Relaxed point defects in NiPt2P6 (Pbca)

Each is one defect in a periodic cell, named by the atoms that it adds and removes. Nearby atoms may have rearranged, and its site needn't be the most stable one. Unless it was free, the lattice is the bulk crystal's, which may come from another functional.

One interstitial P atom (Ni32P193Pt64, charge +1), loosely relaxed in r2SCAN:
289
Lattice="0 0 11.3389 0 -11.2965 5.6695 33.8048 0 0" pbc="T T T"
P 33.031 -0.674 1.043
Ni 1.383 -0.004 1.046
P 21.73 -0.623 1.085
P 27.455 -0.605 1.11
Pt 21.065 -2.829 1.734
Pt 26.812 -2.807 1.738
P 4.78 -0.613 1.696
P 10.51 -0.619 1.7
P 0.788 -3.506 1.767
Ni 32.438 -2.822 1.768
P 15.808 -0.88 1.822
P 18.82 -2.517 2.445
P 24.579 -2.185 2.36
P 30.331 -2.205 2.356
Ni 17.622 -0.835 2.991
P 1.909 -6.296 3.244
P 14.968 -3.51 3.249
P 1.91 -0.648 3.243
P 7.641 -6.266 3.294
P 13.396 -6.26 3.302
P 3.491 -3.423 3.293
P 9.243 -3.445 3.293
P 7.646 -0.618 3.292
P 13.397 -0.622 3.296
P 21.722 -7.825 3.937
P 27.456 -7.834 3.947
Pt 9.876 -5.65 3.919
Ni 15.507 -5.652 3.892
Pt 4.14 -5.645 3.905
P 17.666 -4.982 3.879
P 23.299 -5.01 3.947
Ni 1.383 -2.806 3.884
Pt 7.012 -2.823 3.916
Pt 12.75 -2.838 3.917
P 27.454 -2.187 3.949
P 33.035 -2.122 3.885
Pt 9.887 -0.003 3.914
P 29.043 -5.015 3.953
P 21.7 -2.192 3.95
P 10.519 -7.854 4.542
P 4.779 -7.848 4.534
P 6.37 -5.025 4.541
P 12.108 -5.036 4.544
P 4.78 -2.2 4.534
P 10.519 -2.208 4.541
Pt 29.686 -8.461 4.578
Ni 18.307 -8.417 4.591
Pt 23.946 -8.448 4.565
P 16.108 -7.766 4.615
Pt 21.061 -5.628 4.57
Pt 26.81 -5.629 4.571
Ni 32.438 -5.624 4.605
P 0.792 -4.955 4.609
Ni 18.277 -2.849 4.621
Pt 23.936 -2.803 4.571
Pt 29.685 -2.812 4.577
P 16.082 -2.159 4.635
P 26.181 -9.068 5.189
P 31.913 -9.117 5.233
P 20.436 -9.04 5.167
P 18.826 -6.278 5.228
P 24.579 -6.242 5.191
P 30.33 -6.238 5.192
P 31.912 -3.469 5.233
P 20.405 -3.411 5.191
P 26.175 -3.42 5.192
P 24.577 -0.6 5.194
P 30.33 -0.59 5.192
P 18.826 -0.624 5.26
P 3.492 -10.688 6.127
P 9.241 -10.677 6.125
P 15 -10.653 6.099
P 7.645 -7.856 6.129
P 13.406 -7.872 6.147
P 1.911 -7.807 6.088
P 3.492 -5.04 6.128
P 9.243 -5.032 6.131
P 14.988 -4.993 6.098
P 1.911 -2.159 6.088
P 7.646 -2.209 6.129
P 13.401 -2.226 6.143
Pt 7.012 -11.294 6.749
Pt 12.736 -11.293 6.744
P 17.692 -8.961 6.672
Pt 4.138 -8.465 6.741
P 33.03 -6.322 6.712
Ni 1.383 -5.653 6.717
P 17.678 -3.512 6.726
Pt 4.14 -2.818 6.741
Ni 15.515 -2.849 6.739
P 33.031 -0.673 6.712
Ni 1.384 -0.004 6.716
Pt 7.014 0 6.749
P 23.324 -9.06 6.775
P 29.043 -9.076 6.786
Pt 9.881 -8.471 6.752
Ni 15.525 -8.488 6.751
P 27.454 -6.25 6.781
P 21.71 -6.225 6.779
Pt 7.012 -5.648 6.752
Pt 12.759 -5.648 6.751
P 23.297 -3.42 6.781
P 29.042 -3.428 6.785
Pt 9.881 -2.826 6.75
P 21.702 -0.598 6.775
P 27.453 -0.604 6.78
Pt 12.762 0 6.755
P 18.537 -11.014 7.153
Pt 23.947 -11.277 7.402
Pt 29.684 -11.278 7.414
P 0.788 -9.154 7.436
P 6.369 -9.089 7.373
P 12.111 -9.089 7.38
Pt 26.809 -8.451 7.404
Ni 32.439 -8.47 7.437
Pt 21.1 -8.42 7.4
P 4.779 -6.262 7.367
P 10.52 -6.266 7.376
Ni 18.29 -5.638 7.447
Pt 23.941 -5.622 7.402
Pt 29.683 -5.629 7.414
P 0.788 -3.506 7.436
P 6.369 -3.442 7.373
P 12.109 -3.446 7.372
Pt 21.055 -2.801 7.406
Pt 26.808 -2.806 7.407
Ni 32.439 -2.822 7.437
P 4.78 -0.613 7.366
P 10.522 -0.62 7.373
P 16.121 -6.324 7.452
P 16.129 -0.709 7.467
Ni 18.297 -0.018 7.487
P 26.182 -10.659 8.027
P 20.56 -10.61 8.012
P 30.332 -7.852 8.026
P 24.583 -7.825 8.033
P 20.406 -5.018 8.023
P 26.178 -5.012 8.028
P 24.576 -2.185 8.027
P 30.331 -2.205 8.025
P 31.915 -10.629 8.078
P 18.855 -7.768 8.117
P 31.914 -4.98 8.078
P 18.817 -2.164 8.078
P 14.993 -9.111 8.95
P 1.909 -6.296 8.913
P 14.984 -3.481 8.921
P 1.909 -0.649 8.912
P 3.492 -9.072 8.962
P 9.247 -9.093 8.963
P 7.642 -6.266 8.963
P 13.402 -6.251 8.974
P 3.491 -3.423 8.963
P 9.241 -3.446 8.961
P 7.644 -0.618 8.962
P 13.408 -0.607 8.975
Pt 4.141 -11.294 9.573
P 23.308 -10.657 9.62
P 29.044 -10.664 9.622
Ni 1.383 -8.455 9.553
Pt 7.012 -8.472 9.585
Pt 12.757 -8.472 9.592
P 21.713 -7.822 9.624
P 27.455 -7.836 9.617
P 33.035 -7.77 9.554
Pt 4.141 -5.646 9.574
Pt 9.877 -5.649 9.587
Ni 15.514 -5.631 9.571
P 23.301 -5.011 9.615
P 29.044 -5.016 9.622
P 17.679 -4.934 9.555
Ni 1.383 -2.807 9.553
Pt 7.011 -2.823 9.584
Pt 12.75 -2.833 9.578
P 21.714 -2.196 9.61
P 27.456 -2.188 9.618
P 33.035 -2.123 9.554
Pt 9.88 -0.001 9.583
Ni 15.474 -11.276 9.659
P 17.581 -10.421 9.971
Pt 21.045 -11.27 10.237
Pt 26.809 -11.277 10.24
P 6.372 -10.674 10.209
P 12.12 -10.674 10.218
Pt 29.684 -8.46 10.248
Pt 23.937 -8.449 10.244
P 10.518 -7.853 10.211
P 4.78 -7.849 10.204
Pt 21.062 -5.625 10.244
Pt 26.811 -5.629 10.241
P 6.37 -5.025 10.21
P 12.104 -5.032 10.21
Pt 23.94 -2.806 10.239
Pt 29.686 -2.813 10.246
P 4.779 -2.2 10.204
P 10.514 -2.207 10.206
Ni 32.439 -11.272 10.274
P 0.793 -10.603 10.278
Ni 18.305 -8.375 10.321
P 16.105 -7.745 10.319
Ni 32.438 -5.625 10.275
P 0.792 -4.955 10.279
Ni 18.285 -2.811 10.28
P 16.104 -2.14 10.294
P 20.414 -3.415 10.847
P 18.862 -0.655 10.762
P 26.176 -9.068 10.86
P 31.913 -9.117 10.902
P 20.412 -9.036 10.864
P 18.826 -6.261 10.918
P 24.58 -6.243 10.861
P 30.33 -6.238 10.862
P 31.913 -3.469 10.903
P 26.178 -3.42 10.861
P 24.585 -0.599 10.858
P 30.331 -0.59 10.861
P 3.493 -10.688 11.796
P 9.249 -10.682 11.798
P 14.997 -10.632 11.812
P 7.645 -7.857 11.799
P 13.398 -7.872 11.816
P 1.911 -7.807 11.757
P 3.492 -5.04 11.798
P 9.239 -5.034 11.8
P 14.96 -5.03 11.758
P 1.911 -2.159 11.757
P 7.642 -2.208 11.798
P 13.362 -2.241 11.795
P 17.617 -3.612 12.324
P 17.669 -9.131 12.438
Pt 4.137 -8.465 12.411
Pt 9.881 -8.475 12.422
Ni 15.511 -8.475 12.417
P 21.716 -6.253 12.444
P 33.03 -6.322 12.382
Ni 1.383 -5.653 12.386
Pt 12.741 -5.659 12.419
Pt 7.009 -5.649 12.42
Ni 15.441 -2.904 12.369
Pt 4.139 -2.817 12.41
Pt 9.876 -2.827 12.419
P 23.3 -9.07 12.452
P 29.044 -9.077 12.455
P 27.452 -6.252 12.45
P 23.306 -3.426 12.451
P 29.043 -3.429 12.454
P 6.368 -9.09 13.042
P 4.778 -6.263 13.037
P 10.51 -6.27 13.047
P 12.095 -3.458 13.049
P 6.368 -3.442 13.043
Pt 23.937 -11.277 13.071
Pt 29.684 -11.279 13.084
P 0.789 -9.154 13.106
P 12.109 -9.094 13.051
Pt 26.811 -8.454 13.074
Ni 32.439 -8.471 13.107
Pt 21.063 -8.446 13.076
P 16.111 -6.351 13.112
Ni 18.288 -5.684 13.094
Pt 23.94 -5.629 13.074
Pt 29.681 -5.632 13.085
P 20.411 -10.667 13.683
P 26.177 -10.661 13.695
P 31.915 -10.629 13.747
P 30.332 -7.853 13.696
P 24.581 -7.833 13.694
P 20.409 -5.06 13.685
P 26.178 -5.012 13.697
P 31.913 -4.98 13.747
P 18.833 -7.788 13.76
P 3.492 -9.072 14.632
P 9.245 -9.092 14.633
P 14.986 -9.127 14.604
Pt 4.14 -11.294 15.242
Ni 15.521 -11.281 15.244
P 17.668 -10.556 15.226
Ni 1.383 -8.454 15.222
P 33.035 -7.77 15.223
P 23.314 -10.656 15.282
P 29.046 -10.664 15.291
Pt 7.011 -8.472 15.254
Pt 12.756 -8.478 15.261
Pt 21.086 -11.277 15.889
Pt 26.814 -11.278 15.908
Ni 32.439 -11.273 15.944
P 6.37 -10.674 15.878
P 12.11 -10.679 15.878
P 0.793 -10.603 15.947

One interstitial P atom (Ni32P193Pt64, charge +3), loosely relaxed in r2SCAN:
289
Lattice="0 0 11.3389 0 -11.2965 5.6695 33.8048 0 0" pbc="T T T"
P 33.031 -0.676 1.045
Ni 1.383 -0.009 1.038
P 21.737 -0.617 1.084
P 27.456 -0.6 1.112
Pt 7.015 -0.01 1.072
Pt 12.753 -0.025 1.072
Pt 21.047 -2.808 1.738
Pt 26.807 -2.8 1.738
P 4.778 -0.623 1.686
P 10.51 -0.635 1.69
Ni 32.439 -2.823 1.768
P 15.793 -0.884 1.826
P 24.58 -2.177 2.369
P 30.333 -2.202 2.36
P 18.807 -2.53 2.452
Ni 17.622 -0.828 2.975
P 1.909 -6.303 3.237
P 14.961 -3.527 3.247
P 1.91 -0.655 3.237
P 7.638 -6.277 3.286
P 13.387 -6.276 3.301
P 9.24 -3.461 3.284
P 3.49 -3.433 3.284
P 7.645 -0.628 3.285
P 13.388 -0.645 3.301
P 21.726 -7.811 3.943
P 27.459 -7.828 3.949
Pt 4.141 -5.655 3.896
Pt 9.877 -5.665 3.909
Ni 15.507 -5.659 3.888
P 17.667 -4.989 3.876
Pt 12.75 -2.859 3.912
Ni 1.383 -2.811 3.876
Pt 7.015 -2.835 3.908
P 27.456 -2.181 3.95
P 33.036 -2.123 3.886
Pt 4.144 -0.008 3.894
Pt 9.894 -0.018 3.904
P 23.303 -5.002 3.954
P 29.045 -5.011 3.958
P 21.699 -2.181 3.954
P 4.779 -7.858 4.525
P 10.515 -7.869 4.534
P 12.102 -5.052 4.542
P 6.368 -5.036 4.533
P 4.779 -2.21 4.524
P 10.516 -2.225 4.532
Pt 29.685 -8.457 4.582
Ni 18.299 -8.408 4.597
Pt 23.943 -8.44 4.576
P 16.094 -7.786 4.597
Pt 21.059 -5.617 4.575
Pt 26.809 -5.624 4.573
Ni 32.439 -5.625 4.604
P 0.793 -4.958 4.598
Ni 18.271 -2.84 4.62
Pt 23.931 -2.794 4.579
Pt 29.684 -2.808 4.581
P 16.075 -2.179 4.626
P 26.184 -9.061 5.193
P 31.913 -9.118 5.231
P 20.439 -9.023 5.172
P 18.831 -6.267 5.237
P 24.581 -6.235 5.198
P 30.332 -6.235 5.196
P 31.912 -3.47 5.231
P 20.407 -3.401 5.195
P 26.177 -3.413 5.193
P 24.579 -0.593 5.203
P 30.331 -0.587 5.197
P 18.825 -0.623 5.269
P 3.492 -10.696 6.117
P 9.241 -10.691 6.116
P 15.013 -10.661 6.082
P 7.644 -7.869 6.124
P 13.403 -7.892 6.139
P 1.911 -7.812 6.081
P 3.491 -5.048 6.118
P 9.241 -5.047 6.121
P 14.983 -5.005 6.095
P 1.912 -2.164 6.082
P 7.644 -2.221 6.122
P 13.397 -2.245 6.139
P 17.705 -8.949 6.674
Pt 4.139 -8.474 6.733
Pt 9.886 -8.488 6.744
Ni 15.53 -8.504 6.734
P 33.03 -6.324 6.714
Ni 1.382 -5.657 6.708
Pt 7.012 -5.659 6.743
Pt 12.761 -5.666 6.746
P 17.687 -3.51 6.737
Ni 15.519 -2.86 6.736
Pt 4.14 -2.827 6.731
Pt 9.883 -2.842 6.741
P 33.031 -0.676 6.715
Ni 1.384 -0.009 6.708
Pt 7.017 -0.011 6.742
Pt 12.762 -0.017 6.748
P 23.328 -9.051 6.785
P 29.047 -9.072 6.79
P 21.716 -6.217 6.782
P 27.455 -6.245 6.783
P 23.301 -3.412 6.789
P 29.043 -3.423 6.789
P 21.705 -0.589 6.777
P 27.453 -0.598 6.782
P 18.556 -10.983 7.151
Pt 23.947 -11.271 7.411
Pt 29.682 -11.276 7.419
P 0.787 -9.159 7.426
P 6.367 -9.102 7.366
P 12.114 -9.113 7.374
Ni 32.44 -8.471 7.437
Pt 21.096 -8.41 7.406
Pt 26.811 -8.445 7.408
P 4.776 -6.271 7.358
P 10.517 -6.282 7.367
P 16.121 -6.328 7.449
Pt 23.941 -5.616 7.41
Pt 29.682 -5.626 7.418
P 0.787 -3.51 7.425
P 6.367 -3.454 7.365
P 12.104 -3.466 7.366
Pt 21.054 -2.789 7.409
Pt 26.806 -2.798 7.407
Ni 32.44 -2.822 7.437
P 4.779 -0.623 7.356
P 10.517 -0.635 7.365
Ni 18.291 -5.635 7.453
P 16.126 -0.713 7.459
Ni 18.289 -0.01 7.488
P 26.186 -10.653 8.03
P 20.58 -10.603 8.017
P 24.589 -7.816 8.04
P 30.334 -7.848 8.031
P 20.412 -5.012 8.024
P 26.183 -5.005 8.031
P 24.578 -2.176 8.036
P 30.333 -2.201 8.03
P 31.915 -10.627 8.076
P 18.86 -7.76 8.122
P 31.915 -4.979 8.076
P 18.82 -2.16 8.083
P 14.997 -9.117 8.947
P 1.908 -6.303 8.907
P 14.976 -3.503 8.911
P 1.91 -0.656 8.906
P 3.491 -9.082 8.953
P 9.246 -9.109 8.954
P 7.64 -6.277 8.955
P 13.398 -6.266 8.97
P 9.239 -3.463 8.95
P 3.49 -3.433 8.953
P 7.642 -0.629 8.955
P 13.398 -0.625 8.968
Ni 1.383 -8.46 9.545
Ni 1.383 -2.812 9.545
Ni 15.49 -11.289 9.649
P 23.31 -10.651 9.629
P 29.046 -10.66 9.627
Pt 7.015 -8.484 9.577
Pt 12.762 -8.49 9.583
P 21.718 -7.813 9.627
P 27.457 -7.828 9.62
P 33.036 -7.771 9.555
Pt 4.141 -5.656 9.566
Pt 9.88 -5.665 9.578
Ni 15.514 -5.644 9.566
P 23.304 -5.004 9.622
P 29.045 -5.012 9.627
P 17.676 -4.943 9.559
Pt 12.748 -2.853 9.572
Pt 7.013 -2.836 9.576
P 21.714 -2.184 9.611
P 27.456 -2.181 9.619
P 33.036 -2.123 9.556
Pt 4.143 -0.007 9.563
Pt 9.883 -0.016 9.576
Ni 15.523 -0.005 9.562
P 17.58 -10.424 9.952
Pt 21.038 -11.26 10.242
Pt 26.808 -11.273 10.241
P 6.372 -10.684 10.202
P 12.119 -10.686 10.214
Pt 23.937 -8.442 10.249
P 4.779 -7.859 10.195
P 10.517 -7.87 10.203
Pt 21.059 -5.62 10.245
Pt 26.809 -5.624 10.244
P 6.368 -5.036 10.202
P 12.101 -5.049 10.207
Pt 23.933 -2.796 10.248
Pt 29.684 -2.809 10.25
P 4.778 -2.211 10.194
P 10.509 -2.224 10.197
Ni 32.44 -11.273 10.274
P 0.794 -10.605 10.266
Pt 29.683 -8.456 10.252
Ni 18.293 -8.375 10.336
P 16.101 -7.753 10.313
Ni 32.439 -5.625 10.274
P 0.792 -4.958 10.268
Ni 18.278 -2.811 10.293
P 16.093 -2.166 10.276
P 20.416 -3.406 10.849
P 18.866 -0.65 10.767
P 26.18 -9.061 10.863
P 31.913 -9.118 10.9
P 20.417 -9.022 10.872
P 18.83 -6.26 10.929
P 24.581 -6.237 10.868
P 30.332 -6.235 10.866
P 31.912 -3.47 10.901
P 26.177 -3.413 10.863
P 24.585 -0.592 10.867
P 30.333 -0.587 10.866
P 14.955 -5.044 11.749
P 3.493 -10.696 11.786
P 9.249 -10.695 11.787
P 14.994 -10.643 11.805
P 7.643 -7.87 11.792
P 13.394 -7.891 11.811
P 1.912 -7.812 11.751
P 3.491 -5.048 11.788
P 9.237 -5.048 11.79
P 13.355 -2.267 11.787
P 1.911 -2.164 11.751
P 7.64 -2.221 11.791
P 17.618 -3.616 12.327
Pt 4.139 -8.474 12.402
Pt 9.882 -8.49 12.414
Ni 15.517 -8.488 12.408
P 33.03 -6.325 12.384
P 21.72 -6.243 12.444
Ni 1.382 -5.658 12.378
Pt 7.01 -5.66 12.411
Pt 12.745 -5.677 12.415
Ni 15.448 -2.913 12.365
Pt 4.139 -2.826 12.402
Pt 9.879 -2.841 12.41
P 17.68 -9.122 12.455
P 23.306 -9.061 12.458
P 29.045 -9.072 12.46
P 27.455 -6.246 12.453
P 23.303 -3.415 12.46
P 29.044 -3.424 12.458
P 6.367 -9.103 13.035
P 12.106 -9.113 13.046
P 4.776 -6.271 13.027
P 10.507 -6.285 13.037
P 6.366 -3.454 13.035
P 12.09 -3.481 13.045
Pt 23.935 -11.269 13.079
Pt 29.68 -11.275 13.089
P 0.788 -9.159 13.095
Ni 32.44 -8.471 13.106
Pt 21.065 -8.434 13.085
Pt 26.808 -8.446 13.076
P 16.108 -6.357 13.109
Ni 18.281 -5.684 13.096
Pt 23.936 -5.621 13.08
Pt 29.681 -5.627 13.089
P 0.787 -3.511 13.095
P 20.417 -10.66 13.685
P 26.181 -10.654 13.698
P 31.914 -10.628 13.746
P 24.582 -7.823 13.703
P 30.334 -7.849 13.7
P 20.414 -5.055 13.688
P 26.18 -5.006 13.7
P 31.915 -4.979 13.746
P 18.84 -7.781 13.766
P 3.491 -9.081 14.623
P 9.243 -9.109 14.624
P 14.98 -9.146 14.591
P 17.663 -10.561 15.223
Ni 1.383 -8.46 15.214
Pt 7.015 -8.483 15.248
P 33.037 -7.771 15.225
P 29.046 -10.661 15.297
P 23.316 -10.648 15.29
Pt 12.757 -8.498 15.254
Pt 21.079 -11.268 15.894
Pt 26.809 -11.273 15.911
Ni 32.44 -11.273 15.943
P 6.37 -10.684 15.872
P 12.111 -10.696 15.878
P 0.793 -10.606 15.936

One interstitial P atom (Ni32P193Pt64, charge +2, atomic moments summing to 0.8 μB), loosely relaxed in r2SCAN:
289
Lattice="0 0 11.3389 0 -11.2965 5.6695 33.8048 0 0" pbc="T T T"
P 33.033 -0.672 1.042
Ni 1.384 -0.006 1.046
P 21.733 -0.616 1.084
P 27.456 -0.598 1.11
Pt 7.013 -0.003 1.08
Pt 12.743 -0.009 1.074
Pt 21.055 -2.815 1.735
Pt 26.808 -2.799 1.737
P 4.778 -0.618 1.694
P 10.509 -0.627 1.696
P 0.788 -3.507 1.767
Ni 32.44 -2.82 1.768
P 15.801 -0.881 1.823
P 24.58 -2.178 2.366
P 30.334 -2.2 2.359
P 18.814 -2.521 2.451
Ni 17.622 -0.827 2.978
P 1.909 -6.298 3.244
P 14.964 -3.518 3.249
P 1.91 -0.65 3.243
P 7.638 -6.272 3.293
P 13.391 -6.268 3.303
P 9.24 -3.453 3.289
P 3.49 -3.428 3.291
P 7.643 -0.624 3.292
P 13.391 -0.633 3.299
P 21.724 -7.815 3.94
P 27.459 -7.827 3.946
Pt 9.876 -5.657 3.915
Ni 15.508 -5.654 3.89
Pt 4.142 -5.649 3.903
P 17.667 -4.983 3.878
Ni 1.384 -2.808 3.884
Pt 7.014 -2.83 3.916
Pt 12.75 -2.848 3.915
P 27.456 -2.181 3.948
P 33.037 -2.121 3.884
Pt 4.143 -0.002 3.901
Pt 9.89 -0.009 3.909
P 23.301 -5.002 3.952
P 29.045 -5.011 3.956
P 21.699 -2.184 3.952
P 4.778 -7.853 4.532
P 10.515 -7.862 4.538
P 6.368 -5.031 4.541
P 12.104 -5.044 4.544
P 4.779 -2.205 4.531
P 10.515 -2.216 4.537
Pt 29.686 -8.455 4.58
Ni 18.302 -8.41 4.595
Pt 23.943 -8.44 4.572
P 16.1 -7.777 4.605
Pt 21.059 -5.621 4.572
Pt 26.808 -5.623 4.571
Ni 32.439 -5.622 4.605
P 0.793 -4.956 4.61
Ni 18.273 -2.842 4.622
Pt 23.932 -2.794 4.577
Pt 29.685 -2.807 4.58
P 16.078 -2.17 4.63
P 26.184 -9.06 5.189
P 31.915 -9.115 5.233
P 20.438 -9.028 5.17
P 18.828 -6.269 5.234
P 24.58 -6.235 5.196
P 30.333 -6.233 5.194
P 31.914 -3.467 5.233
P 20.406 -3.403 5.192
P 26.177 -3.412 5.191
P 24.578 -0.592 5.2
P 30.333 -0.585 5.194
P 18.825 -0.621 5.266
P 3.492 -10.692 6.125
P 9.24 -10.684 6.121
P 15.004 -10.656 6.091
P 7.643 -7.863 6.129
P 13.403 -7.881 6.144
P 1.911 -7.809 6.088
P 3.491 -5.044 6.126
P 9.241 -5.039 6.127
P 14.985 -4.998 6.097
P 1.912 -2.161 6.088
P 7.643 -2.215 6.129
P 13.398 -2.234 6.141
P 17.699 -8.952 6.673
Pt 4.14 -8.47 6.739
Pt 9.884 -8.48 6.747
Ni 15.528 -8.495 6.741
P 33.032 -6.321 6.712
Ni 1.383 -5.654 6.717
P 17.683 -3.508 6.734
Ni 15.517 -2.852 6.738
Pt 4.141 -2.822 6.738
Pt 9.882 -2.834 6.746
P 33.032 -0.672 6.711
Ni 1.385 -0.006 6.716
Pt 7.016 -0.005 6.749
P 23.327 -9.051 6.781
P 29.047 -9.07 6.788
P 21.712 -6.218 6.78
P 27.456 -6.244 6.781
Pt 7.013 -5.653 6.751
Pt 12.76 -5.655 6.75
P 23.299 -3.412 6.786
P 29.044 -3.422 6.787
P 21.703 -0.59 6.775
P 27.454 -0.597 6.78
Pt 12.762 -0.007 6.753
P 18.548 -10.993 7.151
Pt 23.945 -11.271 7.408
Pt 29.683 -11.274 7.417
P 0.789 -9.155 7.437
P 6.367 -9.096 7.373
P 12.112 -9.1 7.378
Ni 32.44 -8.469 7.437
Pt 21.098 -8.412 7.403
Pt 26.809 -8.444 7.404
P 4.777 -6.266 7.365
P 10.517 -6.274 7.372
Pt 23.938 -5.615 7.408
Pt 29.683 -5.625 7.416
P 0.788 -3.507 7.437
P 12.105 -3.454 7.37
P 6.367 -3.448 7.373
Pt 21.053 -2.791 7.407
Pt 26.806 -2.798 7.406
Ni 32.44 -2.82 7.437
P 4.779 -0.618 7.363
P 10.518 -0.627 7.369
P 16.121 -6.324 7.45
Ni 18.29 -5.633 7.452
P 16.126 -0.708 7.464
Ni 18.291 -0.009 7.489
P 26.184 -10.652 8.027
P 20.571 -10.603 8.014
P 24.587 -7.816 8.038
P 30.336 -7.847 8.028
P 20.41 -5.012 8.024
P 26.181 -5.005 8.028
P 24.577 -2.176 8.033
P 30.334 -2.2 8.028
P 31.917 -10.627 8.078
P 18.857 -7.761 8.119
P 31.916 -4.978 8.078
P 18.818 -2.159 8.081
P 14.995 -9.113 8.947
P 1.909 -6.298 8.913
P 14.979 -3.491 8.916
P 1.909 -0.651 8.913
P 3.491 -9.077 8.96
P 9.245 -9.101 8.958
P 7.64 -6.272 8.962
P 13.399 -6.259 8.973
P 9.239 -3.454 8.956
P 3.49 -3.428 8.96
P 7.641 -0.623 8.962
P 13.401 -0.617 8.973
P 23.309 -10.65 9.626
P 29.046 -10.66 9.625
Ni 1.384 -8.456 9.553
Pt 7.014 -8.479 9.585
Pt 12.76 -8.483 9.589
P 21.716 -7.814 9.625
P 27.458 -7.828 9.617
P 33.037 -7.769 9.554
Pt 9.878 -5.657 9.583
Pt 4.142 -5.65 9.572
Ni 15.514 -5.637 9.568
P 23.303 -5.003 9.621
P 29.046 -5.011 9.625
P 17.677 -4.937 9.559
Ni 1.384 -2.808 9.553
Pt 7.012 -2.83 9.585
Pt 12.749 -2.844 9.577
P 21.714 -2.186 9.61
P 27.457 -2.181 9.617
P 33.037 -2.122 9.554
Pt 4.142 -0.002 9.571
Pt 9.882 -0.008 9.579
Ni 15.483 -11.282 9.653
P 17.581 -10.422 9.959
Pt 21.039 -11.263 10.239
Pt 26.807 -11.272 10.24
P 6.372 -10.679 10.209
P 12.118 -10.681 10.217
Pt 29.685 -8.455 10.25
Pt 23.935 -8.442 10.248
P 4.779 -7.854 10.201
P 10.516 -7.862 10.207
Pt 21.059 -5.62 10.245
Pt 26.809 -5.624 10.241
P 6.368 -5.031 10.209
P 12.102 -5.041 10.21
Pt 23.935 -2.796 10.245
Pt 29.685 -2.808 10.249
P 4.778 -2.205 10.201
P 10.509 -2.215 10.202
Ni 32.44 -11.271 10.274
P 0.794 -10.604 10.278
Ni 18.297 -8.374 10.331
P 16.102 -7.749 10.314
Ni 32.44 -5.622 10.275
P 0.793 -4.956 10.279
Ni 18.282 -2.808 10.288
P 16.098 -2.153 10.285
P 20.415 -3.408 10.848
P 18.864 -0.649 10.765
P 26.179 -9.06 10.86
P 31.914 -9.115 10.902
P 20.415 -9.026 10.867
P 18.828 -6.258 10.926
P 24.58 -6.236 10.866
P 30.333 -6.233 10.864
P 31.914 -3.467 10.902
P 26.179 -3.413 10.861
P 24.586 -0.591 10.864
P 30.334 -0.586 10.864
P 3.492 -10.692 11.794
P 9.247 -10.689 11.792
P 14.995 -10.636 11.808
P 7.642 -7.864 11.799
P 13.395 -7.882 11.815
P 1.911 -7.809 11.757
P 3.491 -5.044 11.796
P 9.237 -5.041 11.795
P 14.957 -5.037 11.753
P 13.358 -2.253 11.792
P 1.911 -2.161 11.758
P 7.639 -2.214 11.798
P 17.619 -3.611 12.327
P 17.677 -9.122 12.449
Pt 4.139 -8.47 12.408
Pt 9.881 -8.483 12.417
Ni 15.515 -8.48 12.412
P 33.032 -6.321 12.382
P 21.719 -6.244 12.444
Ni 1.383 -5.654 12.386
Pt 7.01 -5.653 12.419
Pt 12.743 -5.667 12.419
Ni 15.446 -2.908 12.366
Pt 4.14 -2.822 12.408
Pt 9.877 -2.834 12.415
P 23.303 -9.061 12.457
P 29.046 -9.071 12.457
P 27.455 -6.245 12.45
P 23.305 -3.416 12.458
P 29.045 -3.423 12.457
P 6.367 -9.097 13.042
P 12.107 -9.103 13.049
P 4.776 -6.267 13.034
P 10.507 -6.277 13.043
P 12.092 -3.468 13.048
P 6.366 -3.448 13.043
Pt 23.934 -11.27 13.077
Pt 29.683 -11.274 13.086
P 0.789 -9.155 13.106
Ni 32.44 -8.469 13.107
Pt 21.063 -8.436 13.08
Pt 26.809 -8.446 13.073
P 16.11 -6.352 13.111
Ni 18.285 -5.681 13.096
Pt 23.937 -5.622 13.079
Pt 29.682 -5.626 13.087
P 20.415 -10.66 13.683
P 26.18 -10.654 13.696
P 31.917 -10.627 13.747
P 24.583 -7.824 13.7
P 30.336 -7.848 13.698
P 20.413 -5.053 13.686
P 26.181 -5.006 13.697
P 31.916 -4.978 13.747
P 18.837 -7.781 13.765
P 3.49 -9.076 14.63
P 9.242 -9.101 14.628
P 14.982 -9.136 14.597
Ni 15.522 -11.291 15.237
P 17.664 -10.556 15.226
Ni 1.384 -8.456 15.223
P 33.037 -7.769 15.223
P 29.048 -10.659 15.294
P 23.315 -10.649 15.288
Pt 7.013 -8.478 15.254
Pt 12.756 -8.488 15.259
Pt 21.08 -11.269 15.89
Pt 26.811 -11.272 15.908
Ni 32.44 -11.271 15.943
P 6.369 -10.679 15.878
P 12.109 -10.688 15.879
P 0.794 -10.604 15.947
